Relaxed structures from a DFT study of these cases:
- an O vacancy with added NH near the interface of amorphous Al2O3 on amorphous InGaZn4O7
- an O vacancy near the interface of amorphous Al2O3 on amorphous InGaZn4O7

They can include metastable forms and reference structures, such as a clean host or a free molecule. Learned potentials proposed many of the starting structures, and made any amorphous part.

A periodic cell (Al52Ga11HIn11NO154Zn44, charge +2), relaxed in r2SCAN:
274
Lattice="11 0 0 0 11 0 0 0 25.5228" pbc="T T T"
Al 3.62 1.356 0.026
Zn 3.567 4.402 0.04
Zn 0.552 1.339 0.19
O 5.527 3.922 0.164
O 8.537 7.734 0.166
Al 10.669 4.582 0.355
Zn 2.238 6.957 0.363
Zn 10.494 7.889 0.432
Zn 5.078 8.63 0.376
Ga 6.639 0.487 0.517
In 7.531 5.802 0.646
O 6.985 9.714 0.591
O 3.194 8.832 0.785
Zn 8.613 2.305 1.406
O 2.98 5.596 1.44
O 6.002 7.187 1.432
O 3.952 1.875 1.689
O 10.418 1.554 1.826
O 6.874 1.355 2.124
O 7.757 3.982 2.055
O 10.838 4.468 2.149
O 0.861 7.591 2.096
In 7.733 8.437 2.127
In 5.707 3.185 2.256
Zn 4.452 6.508 2.375
Zn 1.348 5.691 2.581
O 8.71 6.605 2.586
Zn 2.351 8.874 2.612
Zn 10.665 10.888 2.767
Ga 3.05 0.947 3.019
O 9.524 9.344 2.99
O 1.656 10.675 3.015
Zn 0.331 2.767 3.165
O 4.875 4.863 3.31
Zn 10.47 7.652 3.51
In 8.953 4.803 3.624
O 3.781 7.892 3.623
O 6.947 9.561 3.68
Zn 6.32 0.601 3.844
O 2.158 2.405 3.817
O 4.39 10.968 3.808
O 5.48 2.486 4.378
Zn 5.233 8.964 4.415
O 1.945 5.443 4.452
In 3.439 3.834 4.632
Ga 8.649 9.98 4.644
O 10.205 3.358 4.713
O 10.286 0.148 4.799
Zn 5.762 5.737 4.806
O 0.951 8.39 4.844
Zn 1.09 10.35 5.039
O 9.96 6.32 5.065
Zn 2.616 7.269 5.081
O 7.575 4.987 5.263
O 7.657 0.405 5.381
O 6.378 7.364 5.564
Zn 4.277 0.537 5.669
In 0.375 4.814 5.759
Zn 9.427 1.554 5.905
Ga 8.153 6.825 5.916
O 8.922 8.645 5.91
O 4.657 4.645 6.071
O 2.418 0.202 6.179
In 6.457 3.222 6.154
O 4.978 9.727 6.208
In 10.811 7.961 6.582
O 1.815 3.558 6.682
O 3.275 7.643 6.856
Zn 6.593 10.746 6.89
O 5.387 1.432 7.03
Zn 1.501 1.639 6.965
O 8.212 2.465 7.135
Zn 5.331 8.069 7.173
Zn 2.891 9.569 7.359
O 0.572 6.143 7.455
O 10.711 1.447 7.601
O 0.891 9.305 7.677
O 8.692 6.778 7.755
Zn 4.674 5.093 7.94
O 6.244 4.008 8.202
Zn 2.303 6.818 8.277
O 6.689 9.576 8.429
Zn 4.217 1.169 8.544
Zn 9.711 2.834 8.54
Ga 1.967 3.805 8.53
O 5.603 6.717 8.53
Zn 0.087 10.79 8.578
Zn 6.996 2.311 8.743
Zn 7.313 5.55 8.838
O 2.566 2.094 8.914
Zn 10.275 5.691 8.966
In 8.295 8.437 9.033
O 3.848 10.275 8.957
O 3.139 5.078 9.12
O 8.826 4.429 9.372
O 0.432 3.984 9.495
O 9.477 10.059 9.578
O 5.668 1.42 9.913
O 2.496 7.536 10.014
O 8.555 1.997 10.068
Zn 5.639 10.275 10.053
Zn 5.573 7.476 10.25
O 1.126 10.922 10.246
O 10.488 7.073 10.317
O 7.503 7.053 10.43
Ga 8.511 0.28 10.688
In 2.793 9.559 10.673
In 2.118 1.653 10.952
Ga 8.453 3.64 11.107
Zn 3.408 5.138 11.103
Ga 1.115 7.161 11.154
Zn 10.71 9.784 11.228
O 6.631 3.93 11.349
O 4.744 8.786 11.268
O 7.113 10.352 11.313
Ga 5.422 2.509 11.351
Zn 0.402 4.354 11.456
O 3.72 3.234 11.591
Zn 8.979 6.931 11.723
O 3.444 0.282 11.808
O 9.595 4.904 11.897
O 1.177 8.784 12.009
O 9.706 0.218 12.089
O 0.663 2.552 12.159
O 1.73 5.685 12.191
O 4.822 5.984 12.37
O 9.37 8.624 12.63
Zn 6.639 5.225 12.832
O 8.508 2.599 12.914
Ga 10.135 1.726 12.954
Zn 4.747 7.977 13.028
Zn 7.756 9.637 12.995
O 5.594 1.641 13.095
H 4.304 5.651 13.162
Al 4.065 0.607 13.395
O 8.057 6.236 13.671
Zn 0 8.706 13.652
Zn 4.299 3.332 13.813
Zn 9.773 5.336 13.819
O 2.996 7.679 13.884
Ga 7.137 2.268 14.124
O 6.383 8.422 14.07
O 3.113 1.819 14.181
Zn 1.4 2.629 14.184
Al 1.999 6.214 14.173
O 6.27 3.957 14.326
O 0.228 6.848 14.258
O 4.221 10.099 14.355
O 10.93 1.353 14.515
O 0.06 4.126 14.475
N 3.37 4.905 14.518
O 7.192 10.792 14.559
O 1.219 9.794 14.751
Al 2.82 9.063 14.944
Al 7.538 7.344 14.986
Al 5.801 9.844 15.237
Al 0.258 0.036 15.572
O 4.228 5.58 15.653
O 7.84 1.915 15.831
O 9.01 7.772 15.925
O 9.636 10.396 15.944
Al 8.081 0.2 16.03
Al 6.007 4.683 15.984
O 1.79 6.2 16.067
O 6.562 6.403 16.089
Al 0.124 6.883 16.068
Al 10.964 3.962 16.207
O 1.624 3.166 16.282
O 4.747 3.227 16.288
Al 3.153 4.106 16.279
O 5.376 0.174 16.574
O 3.138 8.501 16.574
O 6.422 8.92 16.641
O 10.202 5.532 16.709
O 7.51 4.245 16.925
Al 9.646 8.992 17.021
O 0.868 0.509 17.069
O 0.303 8.357 17.056
Al 4.951 1.755 17.243
O 9.954 3.023 17.238
Al 3.251 6.507 17.291
Al 8.061 2.629 17.516
Al 1.624 1.924 17.591
Al 8.66 5.391 17.619
Al 6.319 7.42 17.684
Al 1.892 8.748 17.842
O 7.73 10.964 17.766
O 3.32 1.519 17.95
O 3.041 4.741 17.904
Al 6.088 10.212 17.992
O 4.907 6.465 18.216
O 6.289 2.386 18.262
O 7.711 6.607 18.487
O 2.341 7.248 18.608
O 9.468 9.453 18.711
O 1.134 2.938 18.939
O 2.225 10.088 18.881
O 8.884 1.9 19.014
O 5.813 8.759 18.994
Al 10.246 3.109 19.124
O 9.146 4.587 19.164
O 5.134 0.176 19.325
Al 8.952 0.153 19.257
Al 3.362 0.363 19.312
Al 2.521 4.209 19.513
Al 5.778 3.128 19.76
Al 5.13 5.97 19.944
O 6.42 4.751 20.027
O 1.101 5.3 20.049
O 3.964 3.113 20.087
Al 9.988 8.535 20.097
Al 8.108 5.662 20.169
O 0.709 8.432 20.171
O 10.686 0.266 20.291
Al 1.977 6.985 20.324
O 9.24 7.05 20.444
Al 1.187 10.162 20.467
O 3.535 5.593 20.571
Al 4.986 8.658 20.562
O 7.766 10.824 20.569
O 2.46 0.447 20.833
Al 6.126 0.369 20.909
O 10.54 3.037 20.95
O 3.263 8.358 20.972
O 5.812 7.159 21.112
O 5.917 2.098 21.179
Al 0.564 4.381 21.43
O 5.279 9.993 21.647
Al 10.742 1.442 21.694
O 9.533 9.207 21.68
Al 4.245 2.643 21.854
O 2.192 3.774 22.023
O 8.366 5.559 22.029
O 1.812 6.633 22.129
Al 9.009 7.305 22.195
Al 8.405 10.49 22.25
O 0.952 10.081 22.396
O 9.228 1.138 22.542
Al 3.278 5.35 22.49
Al 2.349 0.337 22.624
Al 2.947 8.083 22.746
O 3.968 1.16 22.793
O 4.702 4.106 22.798
O 6.823 0.329 22.976
O 1.065 1.637 22.956
O 10.782 4.811 22.973
Al 5.955 7.224 23.045
O 7.602 7.965 22.97
O 4.196 6.845 23.12
Al 8.948 4.585 23.343
O 10.418 7.489 23.282
O 7.54 3.389 23.392
Al 10.602 9.313 23.395
Al 5.059 10.559 23.393
O 3.255 9.847 23.497
Al 7.881 1.671 23.553
Al 0.807 6.357 23.662
Al 1.642 3.283 23.779
O 8.944 9.947 23.921
Al 6.028 4.234 23.982
O 2.276 5.101 24.08
O 5.741 8.868 24.092
O 6.52 5.899 24.181
O 1.924 7.865 24.224
Al 7.676 8.877 24.555
O 3.029 2.752 24.751
Al 2.109 9.567 25.018
O 5.046 0.408 25.089
O 0.4 3.172 25.121
O 9.062 4.731 25.128
O 0.284 9.531 25.111
O 7.996 1.475 25.276
O 0.336 6.145 25.434
O 2.172 0.326 25.492

A periodic cell (Al52Ga11HIn11NO154Zn44, charge +2), relaxed in r2SCAN:
274
Lattice="11 0 0 0 11 0 0 0 25.5228" pbc="T T T"
O 2.179 0.311 0.022
Al 3.622 1.342 0.058
Zn 3.568 4.384 0.051
Zn 0.553 1.325 0.189
O 5.524 3.902 0.18
O 8.554 7.742 0.18
Al 10.675 4.575 0.361
Zn 2.264 6.941 0.359
Zn 10.515 7.896 0.426
Zn 5.091 8.633 0.389
Ga 6.649 0.494 0.512
O 6.998 9.721 0.593
In 7.55 5.812 0.657
O 3.209 8.824 0.794
Zn 8.62 2.308 1.408
O 2.995 5.589 1.452
O 6.02 7.195 1.454
O 3.964 1.864 1.718
O 10.424 1.554 1.833
O 6.884 1.361 2.121
O 7.761 3.99 2.063
O 0.874 7.599 2.095
In 7.753 8.456 2.127
O 10.842 4.471 2.159
In 5.711 3.188 2.267
Zn 4.467 6.501 2.383
Zn 1.352 5.7 2.576
O 8.716 6.621 2.603
Zn 2.367 8.878 2.616
Zn 10.716 10.891 2.772
O 9.547 9.363 2.978
Ga 3.057 0.945 3.053
O 1.678 10.666 3.056
Zn 0.327 2.767 3.167
O 4.87 4.858 3.338
Zn 10.474 7.654 3.502
In 8.946 4.812 3.634
O 3.813 7.902 3.625
O 6.971 9.606 3.678
Zn 6.33 0.612 3.843
O 2.155 2.413 3.82
O 4.408 10.973 3.841
O 5.522 2.477 4.382
Zn 5.279 8.944 4.425
O 1.952 5.472 4.453
Ga 8.681 10.008 4.62
O 10.191 3.352 4.723
In 3.411 3.846 4.654
O 10.307 0.167 4.797
Zn 5.739 5.747 4.834
O 0.946 8.379 4.839
O 9.951 6.314 5.062
Zn 2.625 7.307 5.07
Zn 1.081 10.335 5.122
O 7.562 5.005 5.274
O 7.713 0.452 5.378
O 6.352 7.377 5.585
Zn 4.319 0.523 5.708
In 0.375 4.823 5.739
Zn 9.445 1.569 5.912
Ga 8.135 6.85 5.914
O 8.912 8.651 5.854
O 4.657 4.625 6.091
O 2.462 0.224 6.184
In 6.465 3.23 6.153
O 5.123 9.765 6.193
O 1.835 3.57 6.635
In 10.777 7.965 6.566
O 3.315 7.759 6.829
Zn 6.687 10.79 6.917
Zn 1.518 1.64 6.979
O 5.43 1.446 7.05
O 8.209 2.467 7.154
Zn 5.378 8.175 7.253
O 0.594 6.176 7.414
Zn 2.787 9.605 7.436
O 0.781 9.479 7.505
O 10.706 1.482 7.576
O 8.704 6.832 7.743
Zn 4.688 5.096 7.955
O 6.27 4.031 8.206
Zn 2.37 6.789 8.178
O 6.75 9.544 8.416
Ga 1.984 3.825 8.488
O 5.588 6.738 8.514
Zn 4.241 1.195 8.566
Zn 9.723 2.865 8.553
Zn 0.037 10.841 8.628
Zn 7.004 2.331 8.779
Zn 7.303 5.613 8.845
O 2.555 2.105 8.863
Zn 10.222 5.723 8.869
O 3.867 10.307 8.921
O 3.118 5.126 9.095
In 8.393 8.468 9.155
O 0.391 4.009 9.364
O 8.793 4.465 9.363
O 9.51 10.141 9.692
O 2.335 7.781 9.777
O 5.7 1.387 9.926
O 8.569 2.035 10.076
Zn 5.705 10.221 10.05
O 10.35 7.171 10.173
O 1.144 10.974 10.26
O 7.502 7.058 10.419
Zn 5.511 7.269 10.37
In 2.834 9.63 10.678
Ga 8.554 0.362 10.817
Ga 1.01 7.314 10.915
In 2.128 1.71 10.952
Ga 8.415 3.674 11.114
Zn 3.49 5.1 11.148
O 4.75 8.841 11.208
O 6.592 3.898 11.348
Zn 0.368 4.397 11.302
O 7.168 10.346 11.339
Ga 5.394 2.47 11.375
O 3.689 3.183 11.436
Zn 10.789 9.989 11.424
Zn 8.941 6.927 11.737
O 3.437 0.325 11.84
O 9.599 4.948 11.855
O 1.664 5.812 11.899
O 4.923 6.148 11.934
O 1.183 8.769 12.029
O 0.708 2.688 12.141
O 9.749 0.397 12.214
O 9.394 8.622 12.637
Zn 6.462 5.3 12.759
O 8.46 2.647 12.886
Zn 4.765 7.898 12.929
Zn 7.749 9.588 13.023
O 5.586 1.65 13.129
Ga 10.186 1.968 13.113
Al 4.076 0.561 13.434
O 7.993 6.225 13.617
Al 1.958 6.068 13.722
Zn 10.984 8.548 13.694
Zn 9.647 5.258 13.818
O 3.085 7.45 13.938
Zn 4.281 3.342 14.043
Ga 7.099 2.39 14.1
O 6.324 8.345 14.082
Zn 1.556 2.756 14.152
N 2.697 4.445 14.232
O 3.164 1.697 14.349
O 6.195 4.062 14.328
O 0.297 6.637 14.272
O 4.198 9.994 14.331
O 0.281 1.256 14.369
O 10.55 3.715 14.405
O 7.193 10.671 14.578
O 1.233 9.602 14.784
Al 2.847 8.908 14.941
Al 7.533 7.318 14.968
H 4.163 6.336 15.185
Al 5.774 9.798 15.249
Al 0.376 10.984 15.517
O 7.806 1.901 15.753
O 8.984 7.832 15.844
O 4.303 5.731 15.935
O 9.711 10.42 15.9
Al 8.125 0.187 15.962
Al 10.733 3.75 16.14
Al 5.968 4.709 16.056
Al 0.269 6.684 16.106
O 4.621 3.319 16.204
Al 2.853 4.376 16.186
O 1.868 5.988 16.248
O 6.675 6.383 16.165
O 1.445 3.201 16.303
O 5.321 0.189 16.543
O 10.126 5.414 16.585
O 3.155 8.406 16.591
O 6.353 8.915 16.68
O 0.907 0.478 17.039
O 7.456 4.17 16.968
O 0.323 8.208 17.05
Al 9.712 8.968 16.95
Al 4.833 1.809 17.121
O 9.834 2.849 17.276
Al 7.957 2.514 17.539
Al 3.376 6.472 17.468
Al 1.588 1.936 17.572
Al 8.614 5.348 17.594
O 7.734 0.036 17.71
Al 6.374 7.45 17.766
Al 1.902 8.694 17.848
O 3.279 1.535 17.942
O 3.12 4.685 17.954
Al 6.071 10.255 17.977
O 6.172 2.36 18.2
O 4.978 6.511 18.377
O 7.755 6.588 18.517
O 2.379 7.237 18.673
O 9.475 9.447 18.651
O 1.085 2.917 18.947
O 2.225 10.06 18.862
O 5.915 8.803 19.048
O 8.76 1.91 19.129
O 9.188 4.588 19.137
Al 10.188 3.062 19.151
Al 8.937 0.147 19.253
O 5.106 0.154 19.331
Al 3.344 0.363 19.285
Al 2.523 4.171 19.532
Al 5.752 3.091 19.736
O 6.447 4.698 20.044
O 3.949 3.076 20.12
O 1.124 5.288 20.073
Al 5.171 5.928 20.054
Al 9.978 8.529 20.064
Al 8.153 5.636 20.168
O 0.704 8.424 20.16
O 10.673 0.262 20.265
Al 1.98 6.973 20.368
Al 1.179 10.152 20.446
O 9.275 7.029 20.45
O 3.559 5.56 20.63
Al 5.013 8.642 20.573
O 7.752 10.78 20.558
O 2.446 0.436 20.814
Al 6.114 0.339 20.889
O 10.526 3.024 20.973
O 3.285 8.337 20.995
O 5.928 2.069 21.163
O 5.838 7.151 21.167
Al 0.559 4.367 21.442
Al 10.745 1.42 21.696
O 9.526 9.195 21.66
O 5.283 9.978 21.665
Al 4.279 2.617 21.866
O 8.376 5.551 22.029
O 2.177 3.765 22.051
O 1.819 6.63 22.157
Al 9.021 7.304 22.193
Al 8.398 10.474 22.242
O 0.944 10.079 22.374
O 9.227 1.117 22.531
Al 3.281 5.328 22.517
Al 2.351 0.32 22.605
O 3.971 1.139 22.789
O 4.711 4.079 22.822
Al 2.967 8.068 22.769
O 6.828 0.317 22.991
O 1.067 1.614 22.966
O 10.78 4.815 22.983
O 7.619 7.946 22.997
Al 5.967 7.217 23.077
O 4.205 6.824 23.159
O 10.427 7.492 23.288
O 7.548 3.38 23.401
Al 8.95 4.581 23.35
Al 10.609 9.313 23.387
Al 5.063 10.557 23.399
Al 7.891 1.659 23.55
O 3.25 9.844 23.509
Al 0.806 6.35 23.674
Al 1.645 3.263 23.789
O 8.955 9.941 23.913
Al 6.038 4.218 24.004
O 2.281 5.087 24.105
O 5.748 8.861 24.105
O 6.533 5.883 24.206
O 1.929 7.862 24.241
Al 7.691 8.879 24.561
O 3.026 2.729 24.77
Al 2.118 9.564 25.032
O 5.049 0.404 25.1
O 0.398 3.16 25.126
O 9.067 4.728 25.138
O 0.292 9.541 25.103
O 8.014 1.473 25.276
O 0.341 6.14 25.447

A periodic cell (Al52Ga11HIn11NO154Zn44, charge +2), relaxed in r2SCAN:
274
Lattice="11 0 0 0 11 0 0 0 25.5228" pbc="T T T"
O 2.193 0.307 0.042
Al 3.632 1.342 0.062
Zn 3.582 4.376 0.053
Zn 0.565 1.32 0.19
O 5.528 3.88 0.177
O 8.576 7.756 0.192
Zn 2.31 6.922 0.321
Al 10.696 4.576 0.36
Zn 10.541 7.897 0.428
Zn 5.106 8.64 0.386
Ga 6.662 0.503 0.509
O 7.016 9.732 0.595
In 7.573 5.827 0.658
O 3.222 8.816 0.792
Zn 8.629 2.319 1.408
O 3.007 5.591 1.454
O 6.03 7.207 1.461
O 3.973 1.865 1.723
O 10.433 1.561 1.835
O 6.892 1.367 2.121
O 7.768 4 2.063
O 0.867 7.612 2.107
In 7.76 8.468 2.131
O 10.853 4.478 2.16
In 5.718 3.194 2.267
Zn 4.475 6.511 2.386
Zn 1.356 5.72 2.567
O 8.714 6.629 2.609
Zn 2.371 8.877 2.604
Zn 10.713 10.899 2.769
O 9.548 9.373 2.991
Ga 3.057 0.951 3.052
O 1.68 10.667 3.056
Zn 0.326 2.778 3.171
O 4.871 4.862 3.34
Zn 10.475 7.662 3.514
In 8.941 4.822 3.639
O 3.813 7.908 3.634
O 6.971 9.62 3.684
Zn 6.329 0.621 3.843
O 2.155 2.417 3.822
O 4.404 10.982 3.855
O 5.538 2.479 4.379
Zn 5.281 8.948 4.433
O 1.946 5.491 4.453
In 3.396 3.864 4.649
Ga 8.681 10.021 4.626
O 10.184 3.365 4.725
O 10.307 0.181 4.801
Zn 5.735 5.759 4.835
O 0.942 8.39 4.861
O 9.942 6.33 5.068
Zn 2.623 7.324 5.085
Zn 1.088 10.346 5.096
O 7.556 5.021 5.279
O 7.714 0.464 5.388
O 6.339 7.387 5.603
Zn 4.308 0.53 5.718
In 0.367 4.843 5.741
Zn 9.434 1.58 5.918
Ga 8.126 6.863 5.925
O 8.901 8.667 5.864
O 4.651 4.629 6.084
O 2.448 0.22 6.191
In 6.457 3.241 6.151
O 5.123 9.776 6.199
O 1.821 3.578 6.622
In 10.761 7.979 6.583
O 3.313 7.774 6.85
Zn 6.682 10.807 6.927
Zn 1.507 1.649 6.973
O 5.417 1.456 7.059
O 8.188 2.471 7.162
Zn 5.37 8.2 7.278
O 0.581 6.188 7.421
Zn 2.77 9.618 7.451
O 10.69 1.497 7.567
O 0.781 9.453 7.564
O 8.696 6.853 7.752
Zn 4.679 5.123 7.94
O 6.262 4.058 8.2
Zn 2.331 6.828 8.201
O 6.718 9.547 8.424
Ga 1.962 3.832 8.478
O 5.58 6.755 8.532
Zn 4.227 1.201 8.58
Zn 9.712 2.881 8.56
Zn 0.023 10.86 8.62
O 2.536 2.107 8.838
Zn 6.973 2.356 8.792
Zn 7.293 5.634 8.854
Zn 10.223 5.739 8.904
O 3.861 10.302 8.938
O 3.1 5.139 9.053
In 8.381 8.482 9.168
O 0.376 4.016 9.367
O 8.775 4.483 9.353
O 9.473 10.177 9.666
O 5.668 1.422 9.946
O 2.369 7.721 9.856
O 8.538 2.057 10.068
Zn 5.666 10.228 10.069
O 10.36 7.191 10.197
O 1.138 10.984 10.239
O 7.497 7.067 10.42
Zn 5.509 7.286 10.402
In 2.814 9.614 10.699
Ga 8.516 0.386 10.809
In 2.116 1.715 10.936
Ga 1.011 7.294 10.995
Ga 8.387 3.689 11.114
Zn 3.438 5.202 11.07
O 4.749 8.846 11.249
Zn 0.379 4.406 11.332
O 7.139 10.353 11.326
Ga 5.341 2.513 11.397
O 3.637 3.241 11.389
O 6.566 3.915 11.361
Zn 10.751 10.014 11.386
O 3.451 0.334 11.81
O 9.585 4.944 11.831
Zn 8.933 6.936 11.752
O 4.905 6.145 11.929
O 1.649 5.798 11.955
O 1.148 8.829 12.003
O 0.682 2.667 12.113
O 9.715 0.416 12.194
O 9.363 8.661 12.61
Zn 6.415 5.29 12.805
O 8.447 2.66 12.882
Zn 4.723 7.842 12.996
Zn 7.712 9.587 13.017
O 5.573 1.658 13.147
Ga 10.173 1.981 13.1
H 3.009 4.12 13.069
Al 4.082 0.502 13.417
O 7.981 6.216 13.604
Zn 10.975 8.608 13.662
Zn 9.642 5.243 13.788
O 2.971 7.522 13.836
N 2.722 4.338 14.03
Al 1.924 6.082 13.954
Ga 7.124 2.41 14.125
O 6.343 8.327 14.094
Zn 1.541 2.673 14.175
O 0.153 6.689 14.153
O 0.252 1.21 14.338
Zn 4.385 3.114 14.302
O 4.221 9.957 14.332
O 3.143 1.59 14.351
O 10.552 3.701 14.394
O 6.2 4.058 14.378
O 7.194 10.663 14.588
O 1.232 9.601 14.814
Al 2.846 8.886 14.935
Al 7.572 7.309 14.97
Al 5.789 9.763 15.263
Al 0.377 10.983 15.53
O 7.823 1.891 15.767
O 9.079 7.804 15.814
O 1.728 5.91 15.857
O 9.718 10.409 15.922
Al 8.131 0.175 15.973
O 4.316 5.676 15.988
Al 0.125 6.725 15.989
Al 10.782 3.794 16.127
Al 5.912 4.782 16.092
O 1.518 3.233 16.244
Al 2.932 4.456 16.155
O 6.785 6.387 16.219
O 4.618 3.239 16.255
O 5.335 0.148 16.564
O 10.089 5.415 16.568
O 3.177 8.353 16.575
O 6.416 8.901 16.693
O 0.904 0.536 17.03
O 7.409 4.159 17.003
O 0.342 8.171 17.045
Al 9.741 8.959 16.962
Al 4.866 1.753 17.183
O 9.871 2.875 17.247
Al 3.563 6.504 17.44
Al 1.634 1.977 17.537
Al 7.983 2.526 17.538
Al 8.583 5.343 17.576
O 7.756 0.015 17.722
Al 6.453 7.452 17.798
Al 1.919 8.629 17.834
O 3.035 4.76 17.92
O 3.291 1.513 17.96
Al 6.106 10.235 17.989
O 6.206 2.32 18.239
O 5.072 6.506 18.427
O 7.819 6.601 18.56
O 2.452 7.194 18.639
O 9.494 9.422 18.661
O 2.215 10.029 18.822
O 1.111 2.94 18.913
O 8.813 1.895 19.099
Al 10.223 3.064 19.118
O 9.2 4.568 19.118
O 5.969 8.798 19.069
Al 8.961 0.134 19.248
O 5.106 0.127 19.325
Al 3.341 0.313 19.263
Al 2.523 4.19 19.489
Al 5.774 3.099 19.745
O 3.966 3.12 20.095
O 6.488 4.692 20.073
O 1.15 5.286 20.081
Al 5.216 5.923 20.1
O 0.738 8.397 20.137
Al 10.009 8.494 20.065
Al 8.206 5.616 20.175
O 10.688 0.243 20.265
Al 2.034 6.955 20.347
Al 1.189 10.129 20.428
O 9.349 6.985 20.481
O 3.586 5.583 20.641
Al 5.047 8.641 20.583
O 7.764 10.795 20.556
O 2.458 0.404 20.794
Al 6.118 0.345 20.876
O 10.562 3.017 20.951
O 3.313 8.341 20.985
O 5.913 2.067 21.166
O 5.869 7.159 21.199
Al 0.59 4.354 21.438
Al 10.758 1.416 21.68
O 9.533 9.18 21.65
O 5.304 9.984 21.669
Al 4.254 2.636 21.852
O 8.388 5.543 22.046
O 2.212 3.75 22.06
O 1.842 6.634 22.153
Al 9.04 7.293 22.205
Al 8.415 10.476 22.232
O 0.964 10.055 22.364
O 9.243 1.121 22.523
Al 3.302 5.338 22.522
Al 2.363 0.309 22.588
O 3.969 1.147 22.777
O 4.728 4.087 22.821
Al 2.978 8.075 22.759
O 6.848 0.317 23.002
O 1.078 1.602 22.955
O 10.808 4.801 22.981
O 7.643 7.932 23.022
Al 5.983 7.221 23.098
O 4.218 6.836 23.172
O 10.443 7.489 23.299
O 7.566 3.377 23.41
Al 8.974 4.571 23.355
Al 10.628 9.309 23.384
Al 5.08 10.569 23.396
O 3.266 9.849 23.508
Al 7.911 1.656 23.552
Al 0.824 6.35 23.667
Al 1.656 3.255 23.788
O 8.977 9.945 23.904
Al 6.053 4.213 24.006
O 2.299 5.091 24.108
O 5.769 8.87 24.108
O 6.535 5.88 24.23
O 1.941 7.869 24.235
Al 7.714 8.889 24.564
O 3.03 2.725 24.775
Al 2.132 9.566 25.031
O 5.061 0.412 25.098
O 0.407 3.155 25.125
O 9.088 4.734 25.141
O 0.308 9.548 25.102
O 8.038 1.473 25.28
O 0.367 6.14 25.447
